Relaxed crystal structures

Tl2Ta2O7 (Fd-3m), relaxed in r2SCAN:
{"group": "Fd-3m", "origin": 2, "cell": {"a": 10.624}, "sites": [["Ta", "16c", 0, 0, 0], ["Tl", "16d", 0.5, 0.5, 0.5], ["O", "48f", 0.3116, 0.125, 0.125], ["O", "8b", 0.375, 0.375, 0.375]]}

LiMgTa4O12 (Cmmm), relaxed in r2SCAN:
{"group": "Cmmm", "cell": {"a": 6.723, "b": 6.702, "c": 9.192}, "sites": [["Mg", "2a", 0, 0, 0], ["Li", "2c", 0.5, 0, 0.5], ["Ta", "4k", 0, 0, 0.336], ["Ta", "4l", 0, 0.5, 0.1701], ["O", "4g", 0.311, 0, 0], ["O", "8o", 0.2918, 0, 0.317], ["O", "4j", 0, 0.1886, 0.5], ["O", "8n", 0, 0.2034, 0.1748]]}

Li2Ta3WO12 (Cmm2), relaxed in r2SCAN:
{"group": "Cmm2", "cell": {"a": 6.742, "b": 6.7, "c": 9.111}, "sites": [["Li", "2a", 0, 0, 0], ["Ta", "2a", 0, 0, 0.3286], ["Ta", "2a", 0, 0, 0.6624], ["Ta", "2b", 0, 0.5, 0.1706], ["Li", "2b", 0, 0.5, 0.4998], ["W", "2b", 0, 0.5, 0.8348], ["O", "4d", 0.3157, 0, -0.0074], ["O", "4d", 0.2923, 0, 0.3166], ["O", "4d", 0.2917, 0, 0.6894], ["O", "4e", 0, 0.188, 0.4996], ["O", "4e", 0, 0.2068, 0.1765], ["O", "4e", 0, 0.2161, 0.8167]]}

LiZnTa4O12 (Cmmm), relaxed in r2SCAN:
{"group": "Cmmm", "cell": {"a": 6.707, "b": 6.725, "c": 9.185}, "sites": [["Zn", "2a", 0, 0, 0], ["Li", "2c", 0.5, 0, 0.5], ["Ta", "4k", 0, 0, 0.336], ["Ta", "4l", 0, 0.5, 0.1705], ["O", "4g", 0.3106, 0, 0], ["O", "8o", 0.2924, 0, 0.3177], ["O", "4j", 0, 0.1878, 0.5], ["O", "8n", 0, 0.2044, 0.1755]]}

LiTa2O6 (Cmmm), relaxed in r2SCAN:
{"group": "Cmmm", "cell": {"a": 6.648, "b": 6.909, "c": 9.477}, "sites": [["Li", "2a", 0, 0, 0], ["Li", "2c", 0.5, 0, 0.5], ["Ta", "4k", 0, 0, 0.293], ["Ta", "4l", 0, 0.5, 0.1619], ["O", "4g", 0.3116, 0, 0], ["O", "8o", 0.2953, 0, 0.3126], ["O", "4j", 0, 0.1108, 0.5], ["O", "8n", 0, 0.209, 0.1694]]}

Mg2TiTa3O12 (Cmm2), relaxed in r2SCAN:
{"group": "Cmm2", "cell": {"a": 6.646, "b": 6.668, "c": 9.153}, "sites": [["Mg", "2a", 0, 0, 0], ["Ta", "2a", 0, 0, 0.3351], ["Ta", "2a", 0, 0, 0.673], ["Ta", "2b", 0, 0.5, 0.16], ["Mg", "2b", 0, 0.5, 0.5022], ["Ti", "2b", 0, 0.5, 0.8323], ["O", "4d", 0.3098, 0, -0.0015], ["O", "4d", 0.2973, 0, 0.3244], ["O", "4d", 0.2984, 0, 0.6786], ["O", "4e", 0, 0.1904, 0.5008], ["O", "4e", 0, 0.2027, 0.1754], ["O", "4e", 0, 0.2055, 0.824]]}

LiMgTa4O12 (Pmmm), relaxed in r2SCAN:
{"group": "Pmmm", "cell": {"a": 6.649, "b": 6.777, "c": 9.307}, "sites": [["Li", "1a", 0, 0, 0], ["Mg", "1f", 0.5, 0.5, 0], ["Li", "1g", 0, 0.5, 0.5], ["Mg", "1d", 0.5, 0, 0.5], ["Ta", "2q", 0, 0, 0.2927], ["Ta", "2t", 0.5, 0.5, 0.3322], ["Ta", "2r", 0, 0.5, 0.1676], ["Ta", "2s", 0.5, 0, 0.1632], ["O", "2i", 0.3113, 0, 0], ["O", "2k", 0.1902, 0.5, 0], ["O", "4w", 0.2945, 0, 0.3194], ["O", "4x", 0.2011, 0.5, 0.3203], ["O", "2n", 0, 0.1139, 0.5], ["O", "2p", 0.5, 0.3129, 0.5], ["O", "4u", 0, 0.2071, 0.1638], ["O", "4v", 0.5, 0.2958, 0.1787]]}

LiMgTa4O12 (I41md), relaxed in r2SCAN:
{"group": "I4_1md", "cell": {"a": 6.715, "c": 18.365}, "sites": [["Li", "4a", 0, 0, 0], ["Ta", "4a", 0, 0, 0.1643], ["Ta", "4a", 0, 0, 0.3325], ["Mg", "4a", 0, 0, 0.5013], ["Ta", "4a", 0, 0, 0.6704], ["Ta", "4a", 0, 0, 0.8365], ["O", "8b", 0, 0.3117, 0.0008], ["O", "8b", 0, 0.2932, 0.1604], ["O", "8b", 0, 0.2912, 0.3419], ["O", "8b", 0, 0.3104, 0.5011], ["O", "8b", 0, 0.2959, 0.663], ["O", "8b", 0, 0.2971, 0.8387]]}
